Relaxed crystal structures

TlGaO2 (P41212), relaxed in r2SCAN:
{"group": "P4_12_12", "cell": {"a": 5.684, "c": 8.133}, "sites": [["Tl", "4a", 0.707, 0.707, 0], ["Ga", "4a", 0.2876, 0.2876, 0], ["O", "8b", 0.2333, 0.0953, 0.1773]]}

HgSiO2 (P6/mmm), relaxed in r2SCAN:
{"group": "P6/mmm", "cell": {"a": 5.284, "c": 12.693}, "sites": [["Hg", "2d", "1/3", "2/3", 0.5], ["Hg", "2e", 0, 0, 0.3723], ["Si", "4h", "1/3", "2/3", 0.127], ["O", "2c", "1/3", "2/3", 0], ["O", "6i", 0.5, 0, 0.1687]]}

TlBO2 (P21), relaxed in r2SCAN:
{"group": "P2_1", "cell": {"a": 5.712, "b": 4.359, "c": 6.127, "beta": 113.98}, "sites": [["Tl", "2a", 0.6928, 0.946, 0.3222], ["B", "2a", -0.0269, 0.376, 0.098], ["O", "2a", -0.0311, 0.0589, 0.0583], ["O", "2a", -0.0765, 0.4688, 0.2822]]}

HgSiO2 (Fd-3m), relaxed in r2SCAN:
{"group": "Fd-3m", "origin": 1, "cell": {"a": 7.581}, "sites": [["Hg", "8b", 0.5, 0.5, 0.5], ["Si", "8a", 0, 0, 0], ["O", "16c", 0.125, 0.125, 0.125]]}

TlScO2 (Pmmn), relaxed in r2SCAN:
{"group": "Pmmn", "origin": 2, "cell": {"a": 4.033, "b": 3.241, "c": 10.229}, "sites": [["Tl", "2b", 0.25, 0.75, 0.6448], ["Sc", "2b", 0.25, 0.75, 0.0934], ["O", "2a", 0.25, 0.25, 0.9493], ["O", "2a", 0.25, 0.25, 0.2241]]}
